Relaxed structures: YNb2Al4

In YNb2Al4, every Nb atom was replaced by Ti, V or Mo. Each began in the structure of YNb2Al4, and the atoms and the lattice relaxed within its symmetry.

YNb2Al4 (I4/mmm), relaxed in LDA (Quantum ESPRESSO):
{"group": "I4/mmm", "cell": {"a": 6.803, "c": 5.36}, "sites": [["Al", "8h", 0.1943, 0.1943, 0.5], ["Nb", "4d", 0, 0.5, 0.25], ["Y", "2a", 0, 0, 0]]}

YNb2Al4 (I4/mmm), relaxed in mBEEF (VASP):
{"group": "I4/mmm", "cell": {"a": 6.849, "c": 5.466}, "sites": [["Al", "8h", 0.1946, 0.1946, 0.5], ["Nb", "4d", 0, 0.5, 0.25], ["Y", "2a", 0, 0, 0]]}

YNb2Al4 (I4/mmm), relaxed in TPSS (VASP):
{"group": "I4/mmm", "cell": {"a": 6.873, "c": 5.46}, "sites": [["Al", "8h", 0.1944, 0.1944, 0.5], ["Nb", "4d", 0, 0.5, 0.25], ["Y", "2a", 0, 0, 0]]}

YTi2Al4 (I4/mmm), relaxed in LDA (Quantum ESPRESSO):
{"group": "I4/mmm", "cell": {"a": 6.788, "c": 5.296}, "sites": [["Al", "8h", 0.1962, 0.1962, 0.5], ["Ti", "4d", 0, 0.5, 0.25], ["Y", "2a", 0, 0, 0]]}

YTi2Al4 (I4/mmm), relaxed in mBEEF (VASP):
{"group": "I4/mmm", "cell": {"a": 6.863, "c": 5.41}, "sites": [["Al", "8h", 0.1961, 0.1961, 0.5], ["Ti", "4d", 0, 0.5, 0.25], ["Y", "2a", 0, 0, 0]]}

YTi2Al4 (I4/mmm), relaxed in TPSS (VASP):
{"group": "I4/mmm", "cell": {"a": 6.852, "c": 5.414}, "sites": [["Al", "8h", 0.1957, 0.1957, 0.5], ["Ti", "4d", 0, 0.5, 0.25], ["Y", "2a", 0, 0, 0]]}

YV2Al4 (I4/mmm), relaxed in LDA (Quantum ESPRESSO):
{"group": "I4/mmm", "cell": {"a": 6.628, "c": 5.094}, "sites": [["Al", "8h", 0.1967, 0.1967, 0.5], ["V", "4d", 0, 0.5, 0.25], ["Y", "2a", 0, 0, 0]]}

YV2Al4 (I4/mmm), relaxed in mBEEF (VASP):
{"group": "I4/mmm", "cell": {"a": 6.718, "c": 5.17}, "sites": [["Al", "8h", 0.1967, 0.1967, 0.5], ["V", "4d", 0, 0.5, 0.25], ["Y", "2a", 0, 0, 0]]}

YV2Al4 (I4/mmm), relaxed in TPSS (VASP):
{"group": "I4/mmm", "cell": {"a": 6.705, "c": 5.176}, "sites": [["Al", "8h", 0.1965, 0.1965, 0.5], ["V", "4d", 0, 0.5, 0.25], ["Y", "2a", 0, 0, 0]]}

YMo2Al4 (I4/mmm), relaxed in PBEsol (our DFT code):
{"group": "I4/mmm", "cell": {"a": 6.685, "c": 5.307}, "sites": [["Al", "8h", 0.1949, 0.1949, 0.5], ["Mo", "4d", 0, 0.5, 0.25], ["Y", "2a", 0, 0, 0]]}

YMo2Al4 (I4/mmm), relaxed in LDA (Quantum ESPRESSO):
{"group": "I4/mmm", "cell": {"a": 6.629, "c": 5.269}, "sites": [["Al", "8h", 0.1949, 0.1949, 0.5], ["Mo", "4d", 0, 0.5, 0.25], ["Y", "2a", 0, 0, 0]]}

YMo2Al4 (I4/mmm), relaxed in mBEEF (VASP):
{"group": "I4/mmm", "cell": {"a": 6.691, "c": 5.328}, "sites": [["Al", "8h", 0.1942, 0.1942, 0.5], ["Mo", "4d", 0, 0.5, 0.25], ["Y", "2a", 0, 0, 0]]}

YMo2Al4 (I4/mmm), relaxed in TPSS (VASP):
{"group": "I4/mmm", "cell": {"a": 6.71, "c": 5.34}, "sites": [["Al", "8h", 0.1944, 0.1944, 0.5], ["Mo", "4d", 0, 0.5, 0.25], ["Y", "2a", 0, 0, 0]]}

YV2Al4 (I4/mmm), held on the lattice of YNb2Al4, relaxed in r2SCAN (our DFT code):
{"group": "I4/mmm", "cell": {"a": 6.887, "c": 5.471}, "sites": [["Al", "8h", 0.1962, 0.1962, 0.5], ["V", "4d", 0, 0.5, 0.25], ["Y", "2a", 0, 0, 0]]}

YV2Al4 (I4/mmm), held on the lattice of YNb2Al4, relaxed in PBEsol (our DFT code):
{"group": "I4/mmm", "cell": {"a": 6.855, "c": 5.418}, "sites": [["Al", "8h", 0.1968, 0.1968, 0.5], ["V", "4d", 0, 0.5, 0.25], ["Y", "2a", 0, 0, 0]]}

YV2Al4 (I4/mmm), held on the lattice of YNb2Al4, relaxed in LDA (Quantum ESPRESSO):
{"group": "I4/mmm", "cell": {"a": 6.803, "c": 5.36}, "sites": [["Al", "8h", 0.197, 0.197, 0.5], ["V", "4d", 0, 0.5, 0.25], ["Y", "2a", 0, 0, 0]]}

YV2Al4 (I4/mmm), held on the lattice of YNb2Al4, relaxed in mBEEF (VASP):
{"group": "I4/mmm", "cell": {"a": 6.848, "c": 5.467}, "sites": [["Al", "8h", 0.1964, 0.1964, 0.5], ["V", "4d", 0, 0.5, 0.25], ["Y", "2a", 0, 0, 0]]}

YV2Al4 (I4/mmm), held on the lattice of YNb2Al4, relaxed in TPSS (VASP):
{"group": "I4/mmm", "cell": {"a": 6.872, "c": 5.46}, "sites": [["Al", "8h", 0.1965, 0.1965, 0.5], ["V", "4d", 0, 0.5, 0.25], ["Y", "2a", 0, 0, 0]]}
